Relaxed structures: Fm-3m Al(110) on I-42d ZnSiAs2(110)

4 cells of Al(110) on 1 of ZnSiAs2(110), with [1-11] along [1-11]; the film is strained by −0.6% and −3.1% in the plane and +1.9% along its normal. The learned potential PET-MAD placed the film on the substrate, for up to three pairs of terminations. DFT then relaxed up to 6 Å on each side of the interface, with the rest of the substrate held and the rest of the film rigid, and the same atoms of each slab alone.

The interface (Al36As24Si12Zn12), relaxed in r2SCAN+rVV10:
84
Lattice="6.734 0 0 -2.0907 6.4012 0 0 0 50.4" pbc="T T F"
As 1.37 3.942 7.347
As 5.725 0.596 7.652
Zn -0.705 3.013 8.147
Si 1.563 6.024 8.169
As 2.271 0.794 9.643
Zn 2.264 3.272 9.591
Si -2.055 6.389 9.679
As 4.592 4.024 9.784
As 5.685 0.818 11.637
Zn 3.385 0.008 11.701
Si 5.686 3.183 11.698
As 1.19 3.961 11.714
As 4.556 3.96 13.611
Zn 0 0 13.661
As 2.293 0.841 13.711
Si 2.322 3.201 13.661
Si 3.367 0 15.638
Zn -1.045 3.201 15.638
As 1.248 4.041 15.588
As 5.602 0.76 15.688
Si 0 0 17.615
As 2.235 0.76 17.565
Zn 2.322 3.201 17.615
As 4.615 4.041 17.665
As 5.66 0.841 19.542
Zn 3.367 0 19.592
Si -1.045 3.201 19.592
As 1.189 3.96 19.642
As 4.556 3.96 21.519
Zn 0 0 21.569
As 2.293 0.841 21.619
Si 2.322 3.201 21.569
Si 3.367 0 23.546
Zn -1.045 3.201 23.546
As 1.248 4.041 23.496
As 5.602 0.76 23.596
As 2.234 0.758 25.472
Zn 2.299 3.191 25.503
Si 4.649 6.376 25.518
As 4.585 4.014 25.56
Zn 3.357 0.009 27.507
As 5.681 0.798 27.466
Si 5.651 3.169 27.489
As 1.112 3.987 27.467
Si 2.188 3.216 29.396
As 4.51 3.89 29.443
Zn 0.116 0.017 29.462
As 2.538 0.865 29.635
Al 3.95 2.319 31.496
Al 1.645 4.02 31.692
Al -0.468 5.728 31.661
Al 6.093 0.791 31.823
Al 1.691 1.636 33.146
Al -0.569 3.221 33.076
Al 3.963 4.73 33.082
Al 1.766 6.388 33.144
Al 6.128 0.782 34.577
Al 3.931 2.392 34.59
Al 1.703 3.996 34.584
Al -0.509 5.58 34.592
Al 1.657 1.579 36.005
Al -0.548 3.181 36.014
Al 3.979 4.781 36.01
Al 1.77 6.382 36.015
Al 6.13 0.777 37.448
Al 3.924 2.377 37.448
Al 1.717 3.977 37.448
Al -0.489 5.578 37.448
Al 1.662 1.575 38.905
Al -0.545 3.175 38.905
Al 3.983 4.776 38.905
Al 1.777 6.376 38.905
Al 6.135 0.775 40.302
Al 3.929 2.375 40.302
Al 1.723 3.976 40.302
Al -0.483 5.576 40.302
Al 1.666 1.574 41.777
Al -0.54 3.174 41.777
Al 3.988 4.774 41.777
Al 1.781 6.375 41.777
Al 6.139 0.774 43.141
Al 3.933 2.374 43.141
Al 1.727 3.975 43.141
Al -0.479 5.575 43.141

The strained slab of Fm-3m Al(110) alone (Al36), relaxed in r2SCAN+rVV10:
36
Lattice="6.734 0 0 -2.0907 6.4012 0 0 0 25.6" pbc="T T F"
Al 6.113 0.767 7.081
Al 3.907 2.368 7.081
Al 1.701 3.968 7.081
Al -0.505 5.569 7.081
Al 1.642 1.568 8.459
Al -0.564 3.168 8.459
Al 3.964 4.769 8.458
Al 1.758 6.369 8.459
Al 6.111 0.769 9.919
Al 3.904 2.369 9.919
Al 1.698 3.97 9.919
Al -0.508 5.57 9.919
Al 1.639 1.571 11.349
Al -0.567 3.171 11.349
Al 3.961 4.771 11.349
Al 1.755 6.371 11.349
Al 6.107 0.772 12.797
Al 3.901 2.372 12.797
Al 1.695 3.973 12.797
Al -0.511 5.573 12.797
Al 1.639 1.57 14.254
Al -0.567 3.171 14.254
Al 3.961 4.771 14.254
Al 1.755 6.371 14.254
Al 6.113 0.77 15.651
Al 3.907 2.371 15.651
Al 1.7 3.971 15.651
Al -0.506 5.571 15.651
Al 1.644 1.569 17.126
Al -0.563 3.169 17.126
Al 3.965 4.77 17.126
Al 1.759 6.37 17.126
Al 6.117 0.769 18.489
Al 3.91 2.37 18.489
Al 1.704 3.97 18.489
Al -0.502 5.57 18.489
